Relaxed structures from a DFT study of CO adsorbed on Mo/N-terminated β-Mo2N(001)

They can include metastable forms and reference structures, such as a clean host or a free molecule. Learned potentials proposed many of the starting structures, and made any amorphous part.

A slab (CMo72N36O), relaxed in rev-vdW-DF2 with the first 72 atoms held:
110
Lattice="12.0037 0 0 -3.0009 9.0027 0 0 0 25" pbc="T T F"
Mo 1.511 1.5 6
Mo 7.512 1.5 6
Mo -1.49 4.501 6
Mo 4.511 4.501 6
Mo 1.51 7.502 6
Mo 7.512 7.502 6
N 0.01 0 6.094
N 6.012 0 6.094
N 3.011 3.001 6.094
N 9.013 3.001 6.094
N 0.01 6.002 6.094
N 6.012 6.002 6.094
Mo 4.511 1.5 6.188
Mo 10.513 1.5 6.188
Mo 1.511 4.501 6.188
Mo 7.512 4.501 6.188
Mo -1.49 7.502 6.188
Mo 4.511 7.502 6.188
Mo 3.011 0 7.997
Mo 9.013 0 7.997
Mo 0.01 3.001 7.997
Mo 6.012 3.001 7.997
Mo 3.011 6.002 7.997
Mo 9.013 6.002 7.997
N 1.511 1.5 8.091
N 7.512 1.5 8.091
N -1.49 4.501 8.091
N 4.511 4.501 8.091
N 1.51 7.502 8.091
N 7.512 7.502 8.091
Mo 0.01 0 8.185
Mo 6.012 0 8.185
Mo 3.011 3.001 8.185
Mo 9.013 3.001 8.185
Mo 0.01 6.002 8.185
Mo 6.012 6.002 8.185
Mo 4.511 1.5 9.993
Mo 10.513 1.5 9.993
Mo 1.511 4.501 9.993
Mo 7.512 4.501 9.993
Mo -1.49 7.502 9.993
Mo 4.511 7.502 9.993
N 3.011 0 10.088
N 9.013 0 10.088
N 0.01 3.001 10.088
N 6.012 3.001 10.088
N 3.011 6.002 10.088
N 9.013 6.002 10.088
Mo 1.511 1.5 10.182
Mo 7.512 1.5 10.182
Mo -1.49 4.501 10.182
Mo 4.511 4.501 10.182
Mo 1.51 7.502 10.182
Mo 7.512 7.502 10.182
Mo 0.01 0 11.99
Mo 6.012 0 11.99
Mo 3.011 3.001 11.99
Mo 9.013 3.001 11.99
Mo 0.01 6.002 11.99
Mo 6.012 6.002 11.99
N 4.511 1.5 12.084
N 10.513 1.5 12.084
N 1.511 4.501 12.084
N 7.512 4.501 12.084
N -1.49 7.502 12.084
N 4.511 7.502 12.084
Mo 3.011 0 12.178
Mo 9.013 0 12.178
Mo 0.01 3.001 12.178
Mo 6.012 3.001 12.178
Mo 3.011 6.002 12.178
Mo 9.013 6.002 12.178
N 6.001 0.025 14.054
N 3.014 3.009 14.06
N 9.032 2.995 14.06
N 0.013 6.001 14.059
N 6.003 6.019 14.059
N -2.971 8.986 14.054
Mo 1.526 1.49 14.161
Mo 7.514 1.514 14.165
Mo 10.524 1.476 14.248
Mo -1.496 4.505 14.159
Mo 4.512 4.508 14.164
Mo 7.512 4.503 14.189
Mo 1.499 7.512 14.156
Mo 4.503 7.529 14.246
Mo 7.522 7.485 14.153
Mo 4.471 1.472 14.261
Mo 1.512 4.503 14.27
Mo -1.451 7.528 14.259
Mo 0.007 0.011 16.049
Mo 9.005 0.014 15.99
Mo 0.007 2.979 15.988
Mo 3.019 6.009 15.991
Mo 0.009 8.997 15.991
Mo 3.013 8.972 16.049
Mo 2.982 2.993 16.057
Mo 6.064 3.067 16.078
Mo 8.94 3.094 16.066
Mo 6.111 5.943 16.065
Mo 8.907 5.89 16.101
Mo 0.023 6.002 16.057
N 1.517 1.484 16.345
N 7.506 1.467 16.309
N -1.437 4.487 16.299
N 4.463 4.515 16.305
N 1.504 7.507 16.342
N 7.511 7.55 16.302
C 7.444 4.436 17.071
O 6.906 3.903 18.104

A slab (CMo72N36O), relaxed in rev-vdW-DF2 with the first 72 atoms held:
110
Lattice="12.0037 0 0 -3.0009 9.0027 0 0 0 25" pbc="T T F"
Mo 1.511 1.5 6
Mo 7.512 1.5 6
Mo -1.49 4.501 6
Mo 4.511 4.501 6
Mo 1.51 7.502 6
Mo 7.512 7.502 6
N 0.01 0 6.094
N 6.012 0 6.094
N 3.011 3.001 6.094
N 9.013 3.001 6.094
N 0.01 6.002 6.094
N 6.012 6.002 6.094
Mo 4.511 1.5 6.188
Mo 10.513 1.5 6.188
Mo 1.511 4.501 6.188
Mo 7.512 4.501 6.188
Mo -1.49 7.502 6.188
Mo 4.511 7.502 6.188
Mo 3.011 0 7.997
Mo 9.013 0 7.997
Mo 0.01 3.001 7.997
Mo 6.012 3.001 7.997
Mo 3.011 6.002 7.997
Mo 9.013 6.002 7.997
N 1.511 1.5 8.091
N 7.512 1.5 8.091
N -1.49 4.501 8.091
N 4.511 4.501 8.091
N 1.51 7.502 8.091
N 7.512 7.502 8.091
Mo 0.01 0 8.185
Mo 6.012 0 8.185
Mo 3.011 3.001 8.185
Mo 9.013 3.001 8.185
Mo 0.01 6.002 8.185
Mo 6.012 6.002 8.185
Mo 4.511 1.5 9.993
Mo 10.513 1.5 9.993
Mo 1.511 4.501 9.993
Mo 7.512 4.501 9.993
Mo -1.49 7.502 9.993
Mo 4.511 7.502 9.993
N 3.011 0 10.088
N 9.013 0 10.088
N 0.01 3.001 10.088
N 6.012 3.001 10.088
N 3.011 6.002 10.088
N 9.013 6.002 10.088
Mo 1.511 1.5 10.182
Mo 7.512 1.5 10.182
Mo -1.49 4.501 10.182
Mo 4.511 4.501 10.182
Mo 1.51 7.502 10.182
Mo 7.512 7.502 10.182
Mo 0.01 0 11.99
Mo 6.012 0 11.99
Mo 3.011 3.001 11.99
Mo 9.013 3.001 11.99
Mo 0.01 6.002 11.99
Mo 6.012 6.002 11.99
N 4.511 1.5 12.084
N 10.513 1.5 12.084
N 1.511 4.501 12.084
N 7.512 4.501 12.084
N -1.49 7.502 12.084
N 4.511 7.502 12.084
Mo 3.011 0 12.178
Mo 9.013 0 12.178
Mo 0.01 3.001 12.178
Mo 6.012 3.001 12.178
Mo 3.011 6.002 12.178
Mo 9.013 6.002 12.178
N 5.999 6.012 14.027
N 6.007 0.013 14.058
N 3.011 3.004 14.059
N 9.029 2.985 14.081
N 0.013 5.995 14.058
N -2.975 8.981 14.057
Mo 1.527 1.487 14.16
Mo 7.533 1.502 14.172
Mo 10.514 1.482 14.247
Mo -1.492 4.483 14.166
Mo 4.525 4.507 14.157
Mo 7.502 4.513 14.192
Mo 1.505 7.509 14.161
Mo 7.508 7.478 14.165
Mo 4.48 1.475 14.256
Mo 1.509 4.498 14.266
Mo -1.453 7.524 14.254
Mo 4.521 7.518 14.267
Mo 0.019 0.021 16.05
Mo 9.013 0.004 15.994
Mo 0.008 2.993 15.984
Mo 6.044 3.038 16.037
Mo 3.012 6.005 15.985
Mo 8.987 5.957 16.037
Mo 0.014 8.999 15.986
Mo 2.989 2.982 16.056
Mo 8.886 3.118 16.104
Mo 6.106 5.927 16.11
Mo 0.04 6.013 16.055
Mo 3.005 8.979 16.051
N 1.518 1.486 16.345
N 7.506 1.456 16.311
N -1.435 4.495 16.3
N 4.472 4.507 16.288
N 1.509 7.511 16.345
N 7.525 7.536 16.305
C 7.496 4.52 17.026
O 6.959 5.038 18.067

A slab (CMo72N36O), relaxed in rev-vdW-DF2 with the first 72 atoms held:
110
Lattice="12.0037 0 0 -3.0009 9.0027 0 0 0 25" pbc="T T F"
Mo 1.511 1.5 6
Mo 7.512 1.5 6
Mo -1.49 4.501 6
Mo 4.511 4.501 6
Mo 1.51 7.502 6
Mo 7.512 7.502 6
N 0.01 0 6.094
N 6.012 0 6.094
N 3.011 3.001 6.094
N 9.013 3.001 6.094
N 0.01 6.002 6.094
N 6.012 6.002 6.094
Mo 4.511 1.5 6.188
Mo 10.513 1.5 6.188
Mo 1.511 4.501 6.188
Mo 7.512 4.501 6.188
Mo -1.49 7.502 6.188
Mo 4.511 7.502 6.188
Mo 3.011 0 7.997
Mo 9.013 0 7.997
Mo 0.01 3.001 7.997
Mo 6.012 3.001 7.997
Mo 3.011 6.002 7.997
Mo 9.013 6.002 7.997
N 1.511 1.5 8.091
N 7.512 1.5 8.091
N -1.49 4.501 8.091
N 4.511 4.501 8.091
N 1.51 7.502 8.091
N 7.512 7.502 8.091
Mo 0.01 0 8.185
Mo 6.012 0 8.185
Mo 3.011 3.001 8.185
Mo 9.013 3.001 8.185
Mo 0.01 6.002 8.185
Mo 6.012 6.002 8.185
Mo 4.511 1.5 9.993
Mo 10.513 1.5 9.993
Mo 1.511 4.501 9.993
Mo 7.512 4.501 9.993
Mo -1.49 7.502 9.993
Mo 4.511 7.502 9.993
N 3.011 0 10.088
N 9.013 0 10.088
N 0.01 3.001 10.088
N 6.012 3.001 10.088
N 3.011 6.002 10.088
N 9.013 6.002 10.088
Mo 1.511 1.5 10.182
Mo 7.512 1.5 10.182
Mo -1.49 4.501 10.182
Mo 4.511 4.501 10.182
Mo 1.51 7.502 10.182
Mo 7.512 7.502 10.182
Mo 0.01 0 11.99
Mo 6.012 0 11.99
Mo 3.011 3.001 11.99
Mo 9.013 3.001 11.99
Mo 0.01 6.002 11.99
Mo 6.012 6.002 11.99
N 4.511 1.5 12.084
N 10.513 1.5 12.084
N 1.511 4.501 12.084
N 7.512 4.501 12.084
N -1.49 7.502 12.084
N 4.511 7.502 12.084
Mo 3.011 0 12.178
Mo 9.013 0 12.178
Mo 0.01 3.001 12.178
Mo 6.012 3.001 12.178
Mo 3.011 6.002 12.178
Mo 9.013 6.002 12.178
N 2.999 3.011 14.027
N 0.011 0.003 14.06
N 9.016 2.994 14.058
N 0.006 6.014 14.058
N 6.028 5.98 14.056
N 3.028 8.987 14.082
Mo 1.525 1.506 14.158
Mo 4.5 1.511 14.192
Mo 7.512 1.481 14.165
Mo -1.496 4.507 14.161
Mo 4.508 4.477 14.165
Mo 1.531 7.504 14.171
Mo 4.513 7.484 14.247
Mo 7.529 7.488 14.16
Mo 10.512 1.497 14.266
Mo 1.52 4.517 14.267
Mo 7.55 4.523 14.254
Mo -1.521 7.477 14.255
Mo 3.044 0.037 16.036
Mo 0.011 3.004 15.986
Mo 5.986 2.957 16.038
Mo 3.011 6.005 15.994
Mo 6.021 6.023 16.05
Mo 9.017 5.998 15.986
Mo 6.011 8.994 15.985
Mo 5.885 0.116 16.103
Mo 3.105 2.924 16.11
Mo 9.043 3.013 16.055
Mo 0.005 5.978 16.051
Mo 8.991 8.985 16.057
N 1.471 1.505 16.289
N 7.568 1.494 16.299
N -1.492 4.51 16.345
N 4.524 4.535 16.304
N 1.504 7.457 16.311
N 7.521 7.489 16.345
C 4.496 1.52 17.023
O 3.959 2.037 18.066

A slab (CMo72N36O), relaxed in rev-vdW-DF2 with the first 72 atoms held:
110
Lattice="12.0037 0 0 -3.0009 9.0027 0 0 0 25" pbc="T T F"
Mo 1.511 1.5 6
Mo 7.512 1.5 6
Mo -1.49 4.501 6
Mo 4.511 4.501 6
Mo 1.51 7.502 6
Mo 7.512 7.502 6
N 0.01 0 6.094
N 6.012 0 6.094
N 3.011 3.001 6.094
N 9.013 3.001 6.094
N 0.01 6.002 6.094
N 6.012 6.002 6.094
Mo 4.511 1.5 6.189
Mo 10.513 1.5 6.189
Mo 1.511 4.501 6.189
Mo 7.512 4.501 6.189
Mo -1.49 7.502 6.189
Mo 4.511 7.502 6.189
Mo 3.011 0 7.997
Mo 9.013 0 7.997
Mo 0.01 3.001 7.997
Mo 6.012 3.001 7.997
Mo 3.011 6.002 7.997
Mo 9.013 6.002 7.997
N 1.511 1.5 8.091
N 7.512 1.5 8.091
N -1.49 4.501 8.091
N 4.511 4.501 8.091
N 1.51 7.502 8.091
N 7.512 7.502 8.091
Mo 0.01 0 8.185
Mo 6.012 0 8.185
Mo 3.011 3.001 8.185
Mo 9.013 3.001 8.185
Mo 0.01 6.002 8.185
Mo 6.012 6.002 8.185
Mo 4.511 1.5 9.993
Mo 10.513 1.5 9.993
Mo 1.511 4.501 9.993
Mo 7.512 4.501 9.993
Mo -1.49 7.502 9.993
Mo 4.511 7.502 9.993
N 3.011 0 10.088
N 9.013 0 10.088
N 0.01 3.001 10.088
N 6.012 3.001 10.088
N 3.011 6.002 10.088
N 9.013 6.002 10.088
Mo 1.511 1.5 10.182
Mo 7.512 1.5 10.182
Mo -1.49 4.501 10.182
Mo 4.511 4.501 10.182
Mo 1.51 7.502 10.182
Mo 7.512 7.502 10.182
Mo 0.01 0 11.99
Mo 6.012 0 11.99
Mo 3.011 3.001 11.99
Mo 9.013 3.001 11.99
Mo 0.01 6.002 11.99
Mo 6.012 6.002 11.99
N 4.511 1.5 12.084
N 10.513 1.5 12.084
N 1.511 4.501 12.084
N 7.512 4.501 12.084
N -1.49 7.502 12.084
N 4.511 7.502 12.084
Mo 3.011 0 12.178
Mo 9.013 0 12.178
Mo 0.01 3.001 12.178
Mo 6.012 3.001 12.178
Mo 3.011 6.002 12.178
Mo 9.013 6.002 12.178
N 0.011 0.005 14.057
Mo 1.531 1.479 14.133
N 3.008 3 14.058
N 9.015 3.001 14.058
Mo 10.493 4.523 14.133
N 0.009 5.996 14.057
N 6.012 6.002 14.064
N 3.011 9.001 14.064
Mo 7.514 1.5 14.164
Mo 10.467 1.459 14.246
Mo 1.557 4.543 14.246
Mo 4.51 4.501 14.164
Mo 1.517 7.493 14.16
Mo 7.506 7.511 14.159
Mo 4.506 1.496 14.264
Mo 7.517 4.506 14.264
Mo -1.49 7.502 14.26
Mo 4.511 7.502 14.271
Mo 9.005 0.003 15.983
Mo 6.012 3.001 15.982
Mo 3.019 5.999 15.982
Mo 9.002 6.017 15.985
Mo 0.021 8.987 15.985
Mo 6.001 0.01 16.061
Mo 0.011 3.002 16.069
Mo 3.019 3.009 16.052
Mo 9.004 2.993 16.052
Mo 0.023 6.008 16.051
Mo 6.023 5.992 16.061
Mo 9 8.997 16.051
N 1.558 1.449 16.257
N 7.504 1.501 16.334
N 4.521 4.501 16.334
N 10.466 4.553 16.257
N 1.533 7.489 16.334
N 7.491 7.516 16.334
C 0.016 3.007 18.081
O 0.019 3.01 19.242

A slab (CMo72N36O), relaxed in rev-vdW-DF2 with the first 72 atoms held:
110
Lattice="12.0037 0 0 -3.0009 9.0027 0 0 0 25" pbc="T T F"
Mo 1.511 1.5 6
Mo 7.512 1.5 6
Mo -1.49 4.501 6
Mo 4.511 4.501 6
Mo 1.51 7.502 6
Mo 7.512 7.502 6
N 0.01 0 6.094
N 6.012 0 6.094
N 3.011 3.001 6.094
N 9.013 3.001 6.094
N 0.01 6.002 6.094
N 6.012 6.002 6.094
Mo 4.511 1.5 6.189
Mo 10.513 1.5 6.189
Mo 1.511 4.501 6.189
Mo 7.512 4.501 6.189
Mo -1.49 7.502 6.189
Mo 4.511 7.502 6.189
Mo 3.011 0 7.997
Mo 9.013 0 7.997
Mo 0.01 3.001 7.997
Mo 6.012 3.001 7.997
Mo 3.011 6.002 7.997
Mo 9.013 6.002 7.997
N 1.511 1.5 8.091
N 7.512 1.5 8.091
N -1.49 4.501 8.091
N 4.511 4.501 8.091
N 1.51 7.502 8.091
N 7.512 7.502 8.091
Mo 0.01 0 8.185
Mo 6.012 0 8.185
Mo 3.011 3.001 8.185
Mo 9.013 3.001 8.185
Mo 0.01 6.002 8.185
Mo 6.012 6.002 8.185
Mo 4.511 1.5 9.993
Mo 10.513 1.5 9.993
Mo 1.511 4.501 9.993
Mo 7.512 4.501 9.993
Mo -1.49 7.502 9.993
Mo 4.511 7.502 9.993
N 3.011 0 10.088
N 9.013 0 10.088
N 0.01 3.001 10.088
N 6.012 3.001 10.088
N 3.011 6.002 10.088
N 9.013 6.002 10.088
Mo 1.511 1.5 10.182
Mo 7.512 1.5 10.182
Mo -1.49 4.501 10.182
Mo 4.511 4.501 10.182
Mo 1.51 7.502 10.182
Mo 7.512 7.502 10.182
Mo 0.01 0 11.99
Mo 6.012 0 11.99
Mo 3.011 3.001 11.99
Mo 9.013 3.001 11.99
Mo 0.01 6.002 11.99
Mo 6.012 6.002 11.99
N 4.511 1.5 12.084
N 10.513 1.5 12.084
N 1.511 4.501 12.084
N 7.512 4.501 12.084
N -1.49 7.502 12.084
N 4.511 7.502 12.084
Mo 3.011 0 12.178
Mo 9.013 0 12.178
Mo 0.01 3.001 12.178
Mo 6.012 3.001 12.178
Mo 3.011 6.002 12.178
Mo 9.013 6.002 12.178
N 6.012 0.001 14.064
N 3.011 3 14.064
N 9.014 3.006 14.057
Mo -1.47 4.479 14.132
N 0.008 6.001 14.058
N 6.014 6.002 14.058
Mo 7.491 7.524 14.132
N -2.992 8.997 14.057
Mo 1.517 1.491 14.159
Mo 7.505 1.51 14.16
Mo 4.513 4.501 14.164
Mo 7.466 4.46 14.246
Mo -1.444 7.544 14.245
Mo 1.509 7.502 14.164
Mo 4.511 1.5 14.271
Mo 10.514 1.501 14.26
Mo 1.505 4.497 14.264
Mo 4.517 7.507 14.264
Mo 9.002 0.016 15.984
Mo 0.021 2.986 15.985
Mo 6.004 3.004 15.983
Mo 3.011 6.002 15.982
Mo 0.019 9 15.982
Mo 0.023 0.005 16.051
Mo 2.999 3.011 16.061
Mo 8.999 2.994 16.051
Mo 0.018 6.01 16.052
Mo 6.002 5.994 16.053
Mo 9.017 6.006 16.068
Mo 3.022 8.992 16.062
N 1.532 1.486 16.334
N 7.49 1.514 16.335
N -1.444 4.449 16.257
N 4.502 4.501 16.335
N 1.519 7.502 16.334
N 7.463 7.552 16.257
C 9.042 6.032 18.081
O 9.056 6.046 19.241
